Relaxed point defects in CdNaIn3P6S18 (R3)

Each is one defect in a periodic cell, named by the atoms that it adds and removes. Nearby atoms may have rearranged, and its site needn't be the most stable one. Unless it was free, the lattice is the bulk crystal's, which may come from another functional.

Cd in place of one S atom (Cd3In6Na2P12S35, charge -2), relaxed in r2SCAN+rVV10:
58
Lattice="-5.3336 -9.238 0 -10.6671 0 0 0 -6.1587 -13.3133" pbc="T T T"
In -7.279 -12.046 -13.218
In -12.412 -9.37 -13.15
In -12.381 -14.969 -12.875
P -8.904 -9.161 -12.18
P -3.381 -6.004 -12.181
P -14.501 -12.26 -12.132
S -6.905 -14.321 -11.807
S -9.217 -11.12 -11.776
S -5.443 -11.051 -11.703
S -10.564 -8.063 -11.669
S -3.413 -7.965 -11.667
S -12.73 -11.345 -11.578
S -7.213 -8.374 -11.531
S -10.214 -14.204 -11.433
Cd -8.597 -5.384 -10.597
S -10.26 -4.302 -8.841
S -7.331 -10.274 -8.558
S -10.707 -10.223 -8.378
S -12.625 -7.362 -8.358
S -5.28 -7.285 -8.375
S -3.371 -4.401 -8.375
S -7.089 -4.22 -8.365
S -14.263 -10.508 -8.323
S -8.966 -7.347 -8.303
P -14.172 -12.456 -7.859
P -8.916 -9.364 -7.871
P -3.6 -6.32 -7.781
Cd -5.091 -3.226 -6.824
In -6.674 -12.222 -6.657
In -7.07 -6.468 -6.697
Na -10.822 -6.113 -6.679
In -12.608 -9.35 -6.622
P -8.935 -9.367 -5.627
P -3.566 -6.349 -5.532
P -8.78 -3.235 -5.548
S -12.316 -11.546 -5.173
S -8.804 -11.316 -5.056
S -7.238 -8.448 -5.051
S -3.714 -8.318 -5.055
S -5.316 -5.395 -5.061
S -8.763 -5.203 -5.06
S -10.641 -8.44 -5.038
S -2.017 -5.352 -4.835
S -15.475 -11.38 -4.666
S -7.369 -3.933 -1.752
S -2.121 -0.966 -1.793
S -5.405 -6.79 -1.676
S -3.471 -4.065 -1.655
S -10.701 -3.758 -1.672
S -8.85 -7.071 -1.638
S -12.668 -7.033 -1.555
S -8.708 -0.926 -1.587
S -10.748 -9.787 -1.49
P -8.936 -8.995 -1.086
P -8.968 -2.898 -1.097
P -3.609 -5.992 -1.017
Cd -5.461 -9.161 -0.543
Na -5.359 -2.845 -0.15

Cd in place of one S atom (Cd3In6Na2P12S35, charge -4), relaxed in r2SCAN+rVV10:
58
Lattice="-5.3336 -9.238 0 -10.6671 0 0 0 -6.1587 -13.3133" pbc="T T T"
In -12.332 -9.485 -13.238
In -6.927 -12.117 -12.964
P -8.933 -9.223 -12.287
P -14.226 -12.254 -12.246
P -3.496 -6.324 -12.119
S -14.144 -14.29 -11.789
S -12.315 -11.547 -11.783
S -9.197 -11.111 -11.751
S -3.492 -8.33 -11.67
S -10.589 -8.158 -11.747
S -7.253 -8.24 -11.706
S -5.149 -5.37 -11.501
S -1.822 -5.377 -11.495
Cd -5.633 -11.007 -10.465
S -10.267 -4.153 -8.652
S -7.356 -9.986 -8.358
S -3.521 -4.339 -8.379
S -14.185 -10.401 -8.34
S -10.733 -10.089 -8.326
S -5.358 -7.272 -8.301
S -2.042 -7.258 -8.3
S -9.112 -7.17 -8.281
S -7.049 -4.092 -8.33
P -14.119 -12.359 -7.832
P -9.023 -9.141 -7.752
P -3.704 -6.244 -7.743
Cd -10.461 -12.321 -6.752
In -7.19 -6.303 -6.744
Na -10.921 -5.955 -6.629
In -6.852 -12.141 -6.55
In -12.661 -9.235 -6.53
P -9.084 -9.154 -5.511
P -3.684 -6.271 -5.496
P -8.806 -3.079 -5.541
S -12.348 -11.432 -5.073
S -3.848 -8.244 -5.044
S -5.422 -5.294 -5.042
S -8.855 -5.042 -5.049
S -8.984 -11.078 -4.9
S -10.793 -8.205 -4.947
S -7.399 -8.206 -4.949
S -2.132 -5.302 -4.781
S -15.525 -11.185 -4.742
S -5.09 -7.086 -1.924
S -7.306 -4.006 -1.886
S -10.615 -3.876 -1.775
S -12.362 -7.166 -1.729
S -3.396 -4.255 -1.686
S -8.754 -1.011 -1.673
S -1.891 -1.065 -1.641
S -5.181 -0.937 -1.631
S -8.758 -7.275 -1.457
P -3.402 -6.246 -1.18
P -8.883 -3.009 -1.216
P -8.828 -9.198 -1.032
Cd -5.343 -9.08 -0.195
Na -5.371 -3.235 -0.077
In -12.274 -9.098 -0.005

Cd in place of one S atom (Cd3In6Na2P12S35, charge +1, atomic moments summing to 0.6 μB), loosely relaxed in r2SCAN+rVV10:
58
Lattice="-5.3336 -9.238 0 -10.6671 0 0 0 -6.1587 -13.3133" pbc="T T T"
In -12.402 -15.32 -13.251
Cd -5.38 -15.313 -13.31
In -7.327 -12.27 -13.288
Na -5.445 -9.278 -13.191
P -8.983 -9.235 -12.189
P -3.604 -6.2 -12.151
P -14.351 -12.327 -12.002
S -10.735 -8.289 -11.655
S -3.468 -8.173 -11.658
S -14.241 -14.375 -11.585
S -7.285 -14.392 -11.598
S -5.493 -11.518 -11.557
S -9.112 -11.171 -11.638
S -7.363 -8.219 -11.564
S -10.615 -14.531 -11.516
Cd -12.076 -11.071 -10.785
S -14.013 -10.413 -8.553
S -7.134 -4.159 -8.459
S -7.164 -10.267 -8.428
S -8.782 -7.333 -8.371
S -12.529 -7.167 -8.39
S -10.509 -4.025 -8.415
S -10.599 -10.157 -8.317
S -5.178 -7.156 -8.344
S -3.408 -4.195 -8.346
P -14.12 -12.34 -7.898
P -8.785 -9.279 -7.813
P -3.522 -6.171 -7.789
In -6.914 -12.225 -6.704
In -12.538 -9.157 -6.676
In -6.99 -6.401 -6.672
Cd -5.265 -3.13 -6.707
Na -10.609 -6.182 -6.635
P -8.788 -3.098 -5.659
P -8.845 -9.273 -5.575
P -3.471 -6.147 -5.555
S -15.756 -11.329 -5.089
S -12.466 -11.282 -5.094
S -8.748 -11.258 -5.053
S -8.67 -5.035 -5.078
S -10.571 -8.407 -4.989
S -7.172 -8.339 -4.967
S -3.506 -8.082 -4.994
S -5.236 -5.253 -5.018
S -1.859 -5.077 -4.977
S -7.334 -4.058 -1.684
S -10.652 -3.992 -1.719
S -1.952 -0.943 -1.701
S -8.998 -7.245 -1.592
S -5.315 -7.031 -1.606
S -3.599 -4.239 -1.565
S -8.874 -1.07 -1.629
S -5.308 -0.927 -1.637
S -12.559 -7.09 -1.493
P -8.968 -9.183 -1.071
P -8.983 -3.053 -1.115
P -3.58 -6.174 -0.92
In -1.798 -3.053 -0.165

Cd in place of one S atom (Cd3In6Na2P12S35, charge +3, atomic moments summing to 0.6 μB), loosely relaxed in r2SCAN+rVV10:
58
Lattice="-5.3336 -9.238 0 -10.6671 0 0 0 -6.1587 -13.3133" pbc="T T T"
Na -5.199 -9.304 -13.044
P -8.737 -9.077 -12.257
P -3.451 -6.043 -12.257
P -14.065 -12.288 -12.179
S -7.07 -14.115 -11.87
S -8.772 -11.122 -11.906
S -13.967 -14.268 -11.653
S -10.511 -8.251 -11.676
S -10.419 -14.318 -11.63
S -12.494 -11.211 -11.569
S -7.144 -8.089 -11.574
S -3.208 -7.948 -11.628
Cd -7.454 -12.171 -9.953
S -14.212 -10.379 -8.382
S -10.641 -10.219 -8.397
S -8.833 -7.383 -8.398
S -1.929 -7.189 -8.412
S -5.289 -7.103 -8.399
S -7.274 -4.179 -8.357
S -10.656 -3.991 -8.327
S -7.154 -10.277 -8.214
S -3.505 -4.199 -8.175
P -14.217 -12.301 -7.805
P -8.931 -9.304 -7.79
P -3.593 -6.255 -7.784
In -12.627 -9.21 -6.667
Na -10.675 -6.233 -6.672
Cd -5.441 -3.102 -6.657
In -7.096 -6.395 -6.647
In -1.667 -3.059 -6.382
P -8.94 -9.297 -5.555
P -8.897 -3.155 -5.558
P -3.574 -6.222 -5.545
S -12.573 -11.324 -5.019
S -8.912 -11.271 -4.973
S -10.678 -8.429 -5.003
S -7.233 -8.401 -4.996
S -3.653 -8.157 -5.018
S -5.313 -5.287 -5.009
S -8.798 -5.102 -5.009
S -15.833 -11.369 -4.914
S -1.919 -5.225 -4.926
S -9.053 -7.321 -1.915
S -12.497 -7.063 -1.766
S -7.091 -3.893 -1.789
S -5.202 -7.003 -1.658
S -3.463 -4.129 -1.651
S -10.439 -3.977 -1.705
S -8.689 -0.986 -1.726
S -1.762 -0.919 -1.734
S -5.134 -1.021 -1.622
P -8.808 -9.2 -1.187
P -8.794 -2.952 -1.185
P -3.438 -6.078 -1.106
In -7.41 -6.086 -0.586
In -12.169 -9.04 -0.082
In -12.29 -3.089 -0.112
Cd -15.796 -9.179 -0.045

Cd in place of one S atom (Cd3In6Na2P12S35, charge -3, atomic moments summing to 0.6 μB), loosely relaxed in r2SCAN+rVV10:
58
Lattice="-5.3336 -9.238 0 -10.6671 0 0 0 -6.1587 -13.3133" pbc="T T T"
In -12.234 -15.264 -13.291
In -12.302 -9.481 -13.182
In -7.049 -12.135 -12.989
P -8.913 -9.216 -12.239
P -14.105 -12.288 -12.105
P -3.472 -6.322 -12.104
S -14.058 -14.333 -11.719
S -12.212 -11.55 -11.714
S -9.199 -11.107 -11.703
S -7.222 -8.265 -11.656
S -10.566 -8.15 -11.692
S -3.473 -8.327 -11.649
S -5.119 -5.364 -11.489
S -1.796 -5.36 -11.499
Cd -5.701 -11.188 -10.592
S -15.684 -13.286 -8.811
S -14.207 -10.367 -8.412
S -10.747 -10.081 -8.376
S -7.347 -10.067 -8.377
S -3.539 -4.317 -8.394
S -7.126 -4.102 -8.376
S -9.062 -7.192 -8.337
S -5.372 -7.237 -8.322
S -2.055 -7.235 -8.337
P -14.175 -12.322 -7.909
P -9.011 -9.166 -7.814
P -3.716 -6.224 -7.758
Cd -10.514 -12.327 -6.811
In -7.193 -6.304 -6.732
Na -10.925 -5.924 -6.723
In -12.668 -9.198 -6.58
In -6.864 -12.183 -6.494
P -9.074 -9.172 -5.568
P -8.861 -3.062 -5.6
P -3.694 -6.268 -5.507
S -12.388 -11.415 -5.165
S -3.869 -8.247 -5.077
S -8.89 -5.025 -5.092
S -9.007 -11.097 -4.951
S -10.775 -8.199 -5.02
S -7.393 -8.234 -4.982
S -5.427 -5.283 -5.041
S -2.125 -5.342 -4.773
S -15.537 -11.167 -4.728
S -7.3 -4.062 -1.807
S -12.435 -7.168 -1.688
S -5.167 -7.024 -1.715
S -10.605 -3.872 -1.736
S -8.698 -1.034 -1.653
S -3.383 -4.248 -1.601
S -1.859 -1.058 -1.626
S -5.154 -0.885 -1.643
S -8.733 -7.251 -1.434
P -8.874 -3.02 -1.166
P -8.786 -9.194 -1.015
P -3.416 -6.213 -1.045
Cd -5.282 -9.133 -0.146
Na -5.367 -3.168 -0.091

In in place of one Na atom (Cd2In7NaP12S36, charge -2), relaxed in r2SCAN+rVV10:
58
Lattice="-5.3336 -9.238 0 -10.6671 0 0 0 -6.1587 -13.3133" pbc="T T T"
In -7.273 -12.232 -13.298
Na -5.27 -9.238 -13.243
P -14.248 -12.321 -12.193
P -8.869 -9.187 -12.217
P -3.533 -6.171 -12.19
S -14.168 -14.314 -11.682
S -7.203 -14.345 -11.661
S -10.62 -8.277 -11.692
S -7.213 -8.154 -11.684
S -10.517 -14.42 -11.614
S -5.315 -11.47 -11.609
S -12.59 -11.375 -11.594
S -8.939 -11.115 -11.645
S -3.385 -8.102 -11.61
S -8.89 -7.718 -8.861
S -12.66 -13.137 -8.444
S -5.152 -7.113 -8.382
S -10.744 -10.354 -8.316
S -7.272 -10.445 -8.342
S -12.424 -7.065 -8.292
S -3.441 -4.195 -8.293
S -10.616 -3.873 -8.307
S -3.736 -10.216 -8.221
P -8.948 -9.431 -7.912
P -3.534 -6.167 -7.788
P -14.253 -12.165 -7.691
In -12.58 -9.158 -6.743
In -7.245 -6.355 -6.678
Cd -5.456 -3.257 -6.687
In -10.169 -6.188 -6.634
In -6.996 -12.239 -6.511
P -8.918 -9.361 -5.616
P -3.484 -6.127 -5.555
P -8.933 -2.954 -5.39
S -8.963 -11.349 -5.048
S -12.548 -11.148 -5.013
S -5.248 -11.114 -4.961
S -10.656 -8.517 -4.97
S -7.253 -8.546 -4.952
S -3.51 -8.052 -4.989
S -1.732 -5.19 -5.032
S -5.188 -5.238 -4.938
S -8.807 -4.685 -4.485
S -8.892 -7.253 -1.651
S -12.563 -7.143 -1.686
S -5.336 -7.06 -1.662
S -3.53 -4.253 -1.706
S -10.571 -3.979 -1.712
S -8.773 -1.076 -1.685
S -1.903 -1.021 -1.708
S -5.223 -0.908 -1.687
S -7.199 -4.033 -1.645
P -8.863 -9.194 -1.116
P -3.56 -6.183 -1.114
P -8.892 -3.047 -1.132
Cd -5.342 -9.244 -0.079
In -12.297 -9.121 -0.004
In -12.4 -3.26 -0.016

In in place of one Na atom (Cd2In7NaP12S36, charge -1, atomic moments summing to 0.7 μB), relaxed in r2SCAN+rVV10:
58
Lattice="-5.3336 -9.238 0 -10.6671 0 0 0 -6.1587 -13.3133" pbc="T T T"
In -7.264 -12.236 -13.299
Na -5.289 -9.232 -13.252
P -14.239 -12.315 -12.196
P -8.872 -9.194 -12.212
P -3.526 -6.175 -12.206
S -7.195 -14.355 -11.663
S -14.146 -14.304 -11.679
S -10.633 -8.29 -11.688
S -7.229 -8.147 -11.673
S -10.51 -14.439 -11.614
S -5.306 -11.465 -11.605
S -12.571 -11.372 -11.601
S -8.93 -11.123 -11.645
S -3.388 -8.114 -11.632
S -8.921 -7.697 -8.825
S -7.275 -10.446 -8.37
S -5.182 -7.117 -8.352
S -7.315 -3.969 -8.373
S -10.754 -10.359 -8.325
S -14.38 -10.262 -8.269
S -12.453 -7.076 -8.296
S -3.446 -4.192 -8.282
S -10.599 -3.933 -8.254
P -8.956 -9.448 -7.926
P -3.548 -6.161 -7.771
P -14.239 -12.184 -7.666
In -12.604 -9.175 -6.746
In -7.261 -6.387 -6.7
Cd -5.436 -3.229 -6.662
In -10.16 -6.168 -6.618
In -7.004 -12.218 -6.511
P -8.907 -9.353 -5.648
P -3.499 -6.139 -5.544
P -8.939 -2.931 -5.384
S -8.955 -11.314 -5.014
S -12.546 -11.143 -4.989
S -5.254 -11.091 -4.967
S -7.227 -8.519 -5.013
S -10.628 -8.437 -5.033
S -3.511 -8.06 -4.978
S -1.759 -5.17 -5.019
S -5.23 -5.257 -4.949
S -8.848 -4.69 -4.519
S -8.865 -7.262 -1.668
S -12.553 -7.141 -1.7
S -5.321 -7.042 -1.665
S -3.501 -4.234 -1.699
S -10.587 -3.98 -1.688
S -7.217 -4.038 -1.657
S -8.778 -1.074 -1.678
S -1.89 -1.036 -1.704
S -5.22 -0.905 -1.701
P -8.854 -9.2 -1.128
P -3.542 -6.176 -1.116
P -8.899 -3.048 -1.124
Cd -5.331 -9.23 -0.072
In -12.293 -9.117 -0.015
In -12.399 -3.251 -0.004

In in place of one Cd atom (CdIn7Na2P12S36, charge +1), loosely relaxed in r2SCAN+rVV10:
58
Lattice="-5.3336 -9.238 0 -10.6671 0 0 0 -6.1587 -13.3133" pbc="T T T"
In -12.242 -15.265 -13.298
In -12.431 -9.476 -13.309
Na -5.339 -9.253 -13.288
P -14.274 -12.329 -12.21
P -8.865 -9.187 -12.21
P -3.516 -6.215 -12.212
S -7.15 -14.395 -11.707
S -14.2 -14.344 -11.717
S -10.632 -8.245 -11.701
S -3.405 -8.156 -11.656
S -10.465 -14.444 -11.587
S -5.335 -11.47 -11.629
S -12.583 -11.434 -11.606
S -8.954 -11.112 -11.638
S -7.244 -8.144 -11.629
S -7.228 -10.232 -8.364
S -1.926 -7.139 -8.371
S -7.23 -4.128 -8.354
S -14.225 -10.352 -8.328
S -10.664 -10.135 -8.333
S -8.851 -7.318 -8.346
S -5.255 -7.087 -8.339
S -3.455 -4.16 -8.32
S -10.569 -3.996 -8.344
P -14.2 -12.287 -7.78
P -8.884 -9.266 -7.782
P -3.579 -6.137 -7.774
Cd -10.672 -12.319 -6.714
In -6.967 -12.194 -6.656
In -12.603 -9.177 -6.668
In -7.077 -6.333 -6.655
Na -10.673 -6.163 -6.605
P -8.916 -9.246 -5.551
P -8.862 -3.111 -5.55
P -3.54 -6.129 -5.543
S -15.843 -11.368 -4.956
S -12.531 -11.292 -5.005
S -8.823 -11.232 -5.021
S -10.652 -8.389 -4.968
S -7.234 -8.315 -4.966
S -3.584 -8.066 -4.996
S -5.293 -5.222 -4.997
S -8.747 -5.056 -4.986
S -1.921 -5.072 -4.959
S -8.886 -7.256 -1.661
S -12.554 -7.172 -1.701
S -3.536 -4.272 -1.708
S -10.609 -3.996 -1.695
S -7.276 -4.029 -1.737
S -1.848 -1.018 -1.672
S -5.201 -0.92 -1.699
S -5.336 -7.112 -1.643
S -8.823 -1.051 -1.637
P -8.856 -9.187 -1.124
P -3.539 -6.209 -1.124
P -8.934 -3.059 -1.124
In -5.334 -9.242 -0.069
In -7.306 -6.046 -0.005

In in place of one P atom (Cd2In7Na2P11S36, charge +2), loosely relaxed in r2SCAN+rVV10:
58
Lattice="-5.3336 -9.238 0 -10.6671 0 0 0 -6.1587 -13.3133" pbc="T T T"
Cd -5.195 -15.06 -13.204
Na -5.374 -9.127 -13.249
In -7.17 -12.1 -13.134
In -6.938 -6.121 -12.966
S -11.508 -11.394 -12.315
P -9.125 -9.009 -12.155
P -3.456 -6.114 -12.073
S -3.378 -8.122 -11.701
S -10.767 -7.98 -11.616
S -14.015 -14.366 -11.517
S -7.172 -14.251 -11.494
S -5.506 -11.182 -11.537
S -9.574 -10.999 -11.543
S -7.382 -8.414 -11.42
S -5.132 -5.305 -11.329
In -13.894 -11.958 -11.074
S -14.052 -10.768 -8.741
S -7.373 -10.456 -8.45
S -10.629 -4.275 -8.41
S -8.915 -7.491 -8.302
S -5.283 -7.378 -8.272
S -12.64 -7.349 -8.326
S -7.221 -4.451 -8.347
S -3.53 -4.383 -8.322
S -10.768 -10.274 -8.248
P -14.225 -12.621 -7.892
P -8.949 -9.434 -7.753
P -3.647 -6.357 -7.745
Cd -5.373 -3.259 -6.712
In -1.714 -3.148 -6.735
In -7.119 -6.558 -6.622
Na -10.7 -6.313 -6.556
In -12.501 -9.207 -6.532
P -8.923 -3.221 -5.67
P -8.919 -9.421 -5.518
P -3.585 -6.281 -5.518
S -5.212 -11.384 -5.215
S -12.595 -11.394 -5.12
S -8.848 -11.407 -5.021
S -5.349 -5.381 -4.994
S -1.971 -5.204 -4.958
S -8.8 -5.12 -4.988
S -10.606 -8.503 -4.871
S -7.232 -8.495 -4.939
S -3.585 -8.208 -4.918
S -10.583 -3.618 -1.908
S -3.556 -3.965 -1.76
S -7.185 -9.921 -1.651
S -5.255 -6.858 -1.689
P -3.514 -5.929 -1.559
S -7.309 -3.915 -1.594
S -10.578 -9.882 -1.533
S -12.486 -6.833 -1.503
S -8.675 -0.849 -1.502
S -8.878 -6.995 -1.419
P -8.934 -2.848 -1.088
P -8.852 -8.963 -0.975
In -1.636 -2.873 -0.16

In in place of one P atom (Cd2In7Na2P11S36, charge -2), relaxed in r2SCAN+rVV10:
58
Lattice="-5.3336 -9.238 0 -10.6671 0 0 0 -6.1587 -13.3133" pbc="T T T"
Na -5.291 -9.306 -13.305
In -12.349 -15.196 -13.184
In -7.187 -12.226 -13.218
In -12.322 -9.581 -13.173
P -8.874 -9.222 -12.267
P -3.506 -6.213 -12.134
In -14.288 -12.254 -11.751
S -9.085 -11.151 -11.767
S -7.215 -8.256 -11.676
S -10.58 -8.236 -11.741
S -7.168 -14.427 -11.593
S -3.422 -8.162 -11.61
S -10.476 -14.45 -11.526
S -8.843 -5.416 -11.532
S -5.75 -11.265 -11.423
S -12.215 -11.2 -11.318
S -7.272 -10.251 -8.363
S -1.938 -7.147 -8.358
S -14.265 -10.369 -8.287
S -10.676 -10.131 -8.312
S -8.855 -7.327 -8.335
S -5.266 -7.098 -8.322
S -3.47 -4.172 -8.314
S -7.24 -4.13 -8.334
S -10.57 -4.025 -8.323
P -14.214 -12.303 -7.752
P -3.59 -6.147 -7.763
P -8.902 -9.267 -7.749
Cd -10.678 -12.321 -6.706
In -6.979 -12.203 -6.662
In -12.612 -9.186 -6.662
In -7.089 -6.338 -6.643
Na -10.676 -6.189 -6.589
P -8.923 -9.252 -5.522
P -3.544 -6.139 -5.532
P -8.875 -3.119 -5.529
S -12.541 -11.302 -4.994
S -8.826 -11.239 -5.003
S -3.58 -8.07 -4.973
S -5.293 -5.227 -4.989
S -8.758 -5.064 -4.97
S -1.927 -5.079 -4.961
S -15.859 -11.376 -4.95
S -10.663 -8.406 -4.941
S -7.25 -8.309 -4.935
S -7.254 -4.072 -1.762
S -10.59 -3.944 -1.755
S -12.579 -7.211 -1.698
S -5.332 -6.984 -1.672
S -3.379 -4.214 -1.681
S -8.734 -1.074 -1.717
S -8.867 -7.247 -1.553
S -1.896 -1.026 -1.627
S -5.245 -0.87 -1.59
P -8.888 -3.04 -1.183
P -8.85 -9.195 -1.046
P -3.517 -6.163 -0.997
Cd -15.926 -9.152 -0.09

In in place of one P atom (Cd2In7Na2P11S36, charge -4), relaxed in r2SCAN+rVV10:
58
Lattice="-5.3336 -9.238 0 -10.6671 0 0 0 -6.1587 -13.3133" pbc="T T T"
In -7.117 -12.218 -13.282
In -12.305 -15.154 -13.203
In -12.292 -9.576 -13.235
P -8.825 -9.211 -12.299
P -3.456 -6.209 -12.146
S -9.007 -11.142 -11.807
S -10.542 -8.242 -11.78
S -7.178 -8.229 -11.707
S -7.131 -14.413 -11.609
S -3.359 -8.157 -11.631
S -8.825 -5.429 -11.601
S -10.43 -14.47 -11.519
In -14.25 -12.236 -11.532
S -12.084 -11.252 -11.483
S -5.73 -11.195 -11.524
P -14.272 -12.303 -8.849
S -7.338 -10.248 -8.38
S -14.392 -10.318 -8.267
S -10.734 -10.129 -8.287
S -8.916 -7.324 -8.294
S -7.218 -4.154 -8.301
S -10.687 -4.084 -8.305
S -2.013 -7.181 -8.216
S -5.344 -7.085 -8.164
S -3.509 -4.184 -8.182
P -8.963 -9.269 -7.739
P -3.648 -6.146 -7.634
In -6.855 -12.109 -6.598
In -12.726 -9.32 -6.58
Cd -5.453 -3.083 -6.609
Na -10.691 -6.156 -6.507
In -7.224 -6.226 -6.529
P -8.924 -3.164 -5.72
P -8.95 -9.268 -5.512
P -3.574 -6.142 -5.41
S -8.849 -11.256 -5.009
S -7.251 -8.358 -4.962
S -12.585 -11.318 -4.929
S -10.674 -8.415 -4.922
S -3.623 -8.087 -4.884
S -5.31 -5.231 -4.856
S -1.943 -5.103 -4.876
S -15.87 -11.447 -4.817
S -8.765 -5.088 -4.835
S -10.526 -3.956 -1.772
S -7.194 -4.042 -1.785
S -12.55 -7.189 -1.697
S -5.282 -6.988 -1.682
S -3.365 -4.225 -1.677
S -8.697 -1.064 -1.741
S -1.864 -1.016 -1.653
S -8.836 -7.241 -1.571
S -5.207 -0.855 -1.608
P -8.838 -3.029 -1.212
P -8.814 -9.186 -1.057
P -3.482 -6.162 -0.916
Cd -15.892 -9.146 -0.125
Na -5.244 -3.106 -0.02

In in place of one P atom (Cd2In7Na2P11S36, charge +1, atomic moments summing to 0.6 μB), loosely relaxed in r2SCAN+rVV10:
58
Lattice="-5.3336 -9.238 0 -10.6671 0 0 0 -6.1587 -13.3133" pbc="T T T"
In -12.308 -9.108 -13.308
Cd -5.264 -15.149 -13.2
Na -5.367 -9.078 -13.248
In -7.326 -12.002 -13.124
In -12.331 -15.174 -13.042
P -8.91 -8.986 -12.129
P -3.489 -6.029 -12.115
S -12.032 -11.281 -11.984
S -14.131 -14.256 -11.566
S -7.174 -14.211 -11.555
S -9.097 -10.926 -11.577
S -10.64 -8.057 -11.557
S -3.419 -8.011 -11.646
S -10.465 -14.308 -11.47
S -7.244 -8.06 -11.49
S -5.757 -11.063 -11.443
In -14.239 -11.838 -11.131
S -14.181 -10.723 -8.538
S -7.271 -10.449 -8.389
S -12.596 -7.358 -8.383
S -5.256 -7.351 -8.366
S -7.219 -4.428 -8.357
S -10.603 -4.301 -8.369
S -10.694 -10.364 -8.32
S -8.901 -7.542 -8.315
S -3.487 -4.392 -8.33
P -14.216 -12.631 -7.82
P -8.91 -9.49 -7.765
P -3.602 -6.373 -7.797
In -12.563 -9.352 -6.703
In -7.091 -6.608 -6.67
Cd -5.352 -3.316 -6.702
In -1.68 -3.176 -6.71
Na -10.691 -6.385 -6.544
P -3.563 -6.357 -5.57
P -8.892 -3.316 -5.598
P -8.94 -9.475 -5.536
S -15.867 -11.528 -5.084
S -12.572 -11.462 -5.093
S -8.838 -11.462 -5.022
S -3.575 -8.296 -5.017
S -5.326 -5.469 -5.027
S -1.97 -5.274 -4.965
S -8.748 -5.233 -4.975
S -10.671 -8.618 -4.946
S -7.266 -8.53 -4.949
S -3.534 -3.945 -1.774
S -5.229 -6.833 -1.652
S -10.552 -3.689 -1.728
S -10.59 -9.863 -1.561
S -8.785 -7.038 -1.566
P -3.505 -5.9 -1.566
S -7.275 -3.869 -1.649
S -8.729 -0.815 -1.559
S -1.857 -0.785 -1.618
S -12.442 -6.772 -1.474
P -8.884 -2.807 -1.061
P -8.844 -8.981 -1.024

In in place of one P atom (Cd2In7Na2P11S36, charge -1, atomic moments summing to 0.7 μB), loosely relaxed in r2SCAN+rVV10:
58
Lattice="-5.3336 -9.238 0 -10.6671 0 0 0 -6.1587 -13.3133" pbc="T T T"
In -7.201 -12.237 -13.255
In -12.359 -9.472 -13.288
In -12.315 -15.196 -13.24
P -8.897 -9.26 -12.229
P -3.501 -6.216 -12.142
In -14.287 -12.248 -11.729
S -9.108 -11.197 -11.739
S -10.577 -8.263 -11.681
S -7.154 -14.433 -11.61
S -7.232 -8.323 -11.607
S -3.409 -8.169 -11.623
S -8.794 -5.41 -11.562
S -10.486 -14.493 -11.518
S -5.747 -11.232 -11.45
S -12.21 -11.134 -11.394
S -7.266 -10.25 -8.358
S -1.936 -7.147 -8.358
S -14.252 -10.367 -8.299
S -10.676 -10.134 -8.297
S -8.854 -7.329 -8.328
S -5.266 -7.103 -8.317
S -3.469 -4.174 -8.311
S -7.24 -4.129 -8.336
S -10.573 -4.018 -8.33
P -14.213 -12.303 -7.755
P -3.59 -6.149 -7.762
P -8.899 -9.269 -7.742
Cd -10.675 -12.325 -6.694
In -6.988 -12.2 -6.655
In -12.61 -9.176 -6.652
In -7.086 -6.349 -6.635
Na -10.675 -6.186 -6.59
P -8.926 -9.25 -5.514
P -3.547 -6.139 -5.53
P -8.878 -3.118 -5.53
S -15.86 -11.371 -4.953
S -12.546 -11.297 -4.998
S -8.83 -11.237 -4.992
S -3.588 -8.07 -4.97
S -5.298 -5.229 -4.985
S -8.758 -5.063 -4.973
S -1.928 -5.077 -4.961
S -10.664 -8.399 -4.932
S -7.248 -8.313 -4.925
S -12.572 -7.176 -1.676
S -3.417 -4.213 -1.696
S -7.255 -4.077 -1.744
S -10.579 -3.953 -1.742
S -8.727 -1.083 -1.674
S -8.876 -7.257 -1.564
S -5.326 -6.988 -1.645
S -1.88 -1.019 -1.645
S -5.236 -0.882 -1.612
P -8.85 -9.2 -1.054
P -8.884 -3.054 -1.15
P -3.521 -6.147 -0.977
Cd -15.92 -9.158 -0.098
Na -5.296 -3.117 -0.021

In in place of one S atom (Cd2In7Na2P12S35, charge +1), loosely relaxed in r2SCAN+rVV10:
58
Lattice="-5.3336 -9.238 0 -10.6671 0 0 0 -6.1587 -13.3133" pbc="T T T"
Na -5.445 -9.246 -13.196
Cd -0.015 -6.112 -13.179
P -8.932 -9.252 -12.249
P -3.552 -6.25 -12.205
P -14.308 -12.218 -12.118
S -5.511 -11.531 -11.696
S -8.795 -11.185 -11.682
S -10.783 -8.484 -11.734
S -3.378 -8.23 -11.743
S -7.287 -14.384 -11.639
S -14.173 -14.279 -11.643
S -7.398 -8.121 -11.617
S -5.263 -5.405 -11.537
In -11.498 -11.686 -10.766
S -14.095 -10.387 -8.435
S -7.189 -10.236 -8.37
S -1.916 -7.148 -8.361
S -10.546 -3.996 -8.368
S -10.621 -10.12 -8.254
S -8.805 -7.313 -8.325
S -5.234 -7.122 -8.29
S -7.192 -4.172 -8.314
S -3.459 -4.168 -8.308
P -14.173 -12.302 -7.807
P -8.813 -9.252 -7.753
P -3.568 -6.148 -7.754
In -6.947 -12.199 -6.667
In -12.61 -9.151 -6.638
In -7.042 -6.369 -6.597
Na -10.649 -6.164 -6.618
Cd -5.301 -3.088 -6.634
P -8.844 -3.091 -5.572
P -8.883 -9.242 -5.522
P -3.513 -6.118 -5.52
S -15.818 -11.323 -5.012
S -12.521 -11.265 -5.019
S -8.78 -11.23 -5.002
S -10.621 -8.382 -4.957
S -3.554 -8.052 -4.955
S -5.27 -5.222 -4.967
S -1.89 -5.058 -4.955
S -8.738 -5.031 -4.999
S -7.212 -8.307 -4.906
S -7.288 -4.004 -1.786
S -1.919 -0.833 -1.787
S -5.267 -7.115 -1.706
S -3.635 -4.224 -1.668
S -10.609 -4.058 -1.745
S -8.94 -1.065 -1.656
S -5.299 -0.92 -1.681
S -9.064 -7.211 -1.603
S -12.532 -7.056 -1.571
P -8.955 -3.056 -1.171
P -8.971 -9.159 -1.119
P -3.582 -6.169 -1.015
In -1.81 -2.966 -0.398
In -7.209 -6.134 -0.188
In -12.413 -9.123 -0.021
